Relaxed surfaces of PtGeSe (Pca21)

Miller indices refer to the conventional cell with roughly a = 6.0 Å, b = 6.1 Å, c = 6.0 Å. A slab's termination, or an adsorbate's site, needn't be the most stable one. Unless it was free, the lattice is the bulk crystal's, which may come from another functional.

A (010) slab (8 Ge, 8 Pt and 8 Se atoms), relaxed in r2SCAN+rVV10:
24
Lattice="6.0038 0 0 0 6.0317 0 0 0 24.7299" pbc="T T F"
Se 5.227 0.693 7.038
Se 2.225 2.323 7.038
Pt 2.976 0.012 7.929
Pt 5.978 3.004 7.929
Ge 3.678 3.719 8.465
Ge 0.676 5.328 8.465
Ge 3.763 0.735 10.105
Ge 0.762 2.281 10.105
Pt 0.002 0.033 10.749
Pt 3.004 2.983 10.749
Se 5.331 3.72 11.498
Se 2.329 5.327 11.498
Se 5.331 0.704 13.232
Se 2.329 2.311 13.232
Pt 0.002 3.049 13.981
Pt 3.004 5.998 13.981
Ge 3.763 3.751 14.625
Ge 0.762 5.296 14.625
Ge 3.678 0.703 16.265
Ge 0.676 2.313 16.265
Pt 2.976 3.028 16.801
Pt 5.978 6.02 16.801
Se 5.227 3.708 17.692
Se 2.225 5.339 17.692
